Relaxed surfaces of ZnB2Se4 (I-4)

Miller indices refer to the conventional cell with roughly a = 5.2 Å, c = 9.2 Å. A slab's termination, or an adsorbate's site, needn't be the most stable one. Unless it was free, the lattice is the bulk crystal's, which may come from another functional.

A (103) slab (8 B, 16 Se and 4 Zn atoms), relaxed in PBEsol with the first 11 atoms held:
28
Lattice="5.2448 0 0 -2.6224 9.1313 0 0 0 24.1713" pbc="T T F"
B 2.622 2.447 10.167
Se 1.52 4.135 10.646
B 2.622 5.883 10.833
Se 1.212 7.365 11.176
Zn 0 0.188 11.498
Se 3.725 2.048 11.876
Se -1.212 5.465 12.295
B 0 7.059 12.83
Se -1.102 8.748 13.309
B 2.622 1.364 13.495
Se 1.212 2.846 13.838
Se 1.238 5.62 6.855
Se 1.601 8.766 7.563
B 2.201 6.899 7.897
Se 3.89 2.691 8.482
B -0.187 1.056 8.608
Zn 0.09 4.692 8.749
Se -1.564 6.573 9.22
Se 1.493 0.777 9.6
Zn 2.634 4.76 14.198
Se 1.113 6.651 14.537
Se 4.018 0.974 14.962
B 0.049 2.563 15.551
B -0.246 6.057 15.896
Se -1.108 4.257 16.045
Zn 2.224 0.347 16.516
Se -0.89 7.252 17.206
Se 0.85 2.064 17.295

A (100) slab (8 B, 16 Se and 4 Zn atoms), relaxed in PBEsol:
28
Lattice="5.2448 0 0 0 9.2709 0 0 0 24.629" pbc="T T F"
Se 3.583 1.163 6.852
Se 1.34 3.494 7.348
B 2.674 2.226 8.25
Zn 4.985 0.378 8.51
B 0.288 4.25 8.821
Se 3.948 3.43 9.514
Se 1.073 5.931 9.576
Se 1.569 1.244 9.758
Se 3.852 7.973 9.902
B 0 6.957 11.046
B 2.602 9.226 10.983
Zn 2.626 4.721 11.056
Se 1.415 8.003 12.14
Se 3.709 1.279 12.161
Se 1.207 3.368 12.489
Se 4.158 5.915 12.468
Zn 5.241 0.086 13.573
B 2.622 2.321 13.583
B 0.02 4.59 13.646
Se 4.015 3.337 14.727
Se 1.053 5.879 14.871
Se 1.549 1.296 15.053
Se 3.919 8.065 15.115
B 2.334 8.885 15.808
Zn 2.882 5.013 16.119
B 5.194 6.862 16.379
Se 1.283 8.13 17.281
Se 4.284 5.799 17.777

A (102) slab (12 B, 24 Se and 6 Zn atoms), relaxed in PBEsol with the first 14 atoms held:
42
Lattice="5.2448 0 0 0 13.9993 0 0 0 22.9941" pbc="T T F"
Se 1.411 2.507 10.443
B 2.622 4.175 10.665
B 2.622 7.674 10.665
Se 1.212 9.194 10.72
Zn 2.622 11.174 10.665
Se 1.102 13.072 10.682
Se 1.52 5.923 10.814
Se 4.033 7.542 12.18
Zn 0 2.21 12.402
Se 3.725 4.108 12.419
B 0 9.209 12.402
B 0 12.709 12.402
Se 3.834 0.23 12.456
Se 4.142 10.958 12.551
Se 1.2 6.731 6.808
Se 1.639 9.913 6.866
Se 0.846 2.894 7.055
Se 1.263 13.061 7.275
B 2.198 8.148 7.591
Zn 2.344 1.238 7.656
B 2.436 11.485 7.68
Se 4.113 11.385 8.714
Zn 0.093 6.052 8.813
B 0.04 2.671 8.879
Se 3.821 4.154 8.946
Se 3.675 8.06 8.96
B 5.21 13.144 8.953
Se 4.159 0.875 9.129
Se 1.399 12.601 13.913
B 2.629 3.663 14.118
Zn 2.619 7.331 14.12
B 2.671 0.273 14.204
Se 1.293 5.335 14.181
Se 1.119 9.207 14.16
Se 1.485 1.992 14.334
B 4.956 5.377 15.268
B 5.039 8.844 15.604
Zn 4.891 12.307 15.574
Se 3.93 3.761 15.697
Se 3.432 0.056 16.034
Se 4.183 7.064 16.042
Se 4.403 10.226 16.706

A (101) slab (6 B, 12 Se and 3 Zn atoms), relaxed in PBEsol with the first 7 atoms held:
21
Lattice="5.2448 0 0 -2.6224 5.3258 0 0 0 26.2891" pbc="T T F"
Se 1.102 4.543 11.535
Zn 2.622 2.743 12.138
Se 1.212 0.889 12.835
B 0 4.761 13.279
Se -1.102 3.154 13.991
B 0 1.452 14.42
Se 1.411 5.13 14.754
Se 3.556 1.775 6.893
Zn 4.961 0.23 7.928
Se 1.209 3.449 8.265
B 2.68 2.03 8.67
Se 1.556 0.409 9.449
B -0.013 4.006 9.836
Se 4.024 2.388 10.224
Se 1.071 1.968 16.121
Zn 2.642 0.242 16.662
Se -1.331 3.679 17.407
B 0.007 2.099 17.867
B 2.356 4.057 18.47
Se 4.134 0.53 18.625
Se 1.308 2.639 19.355
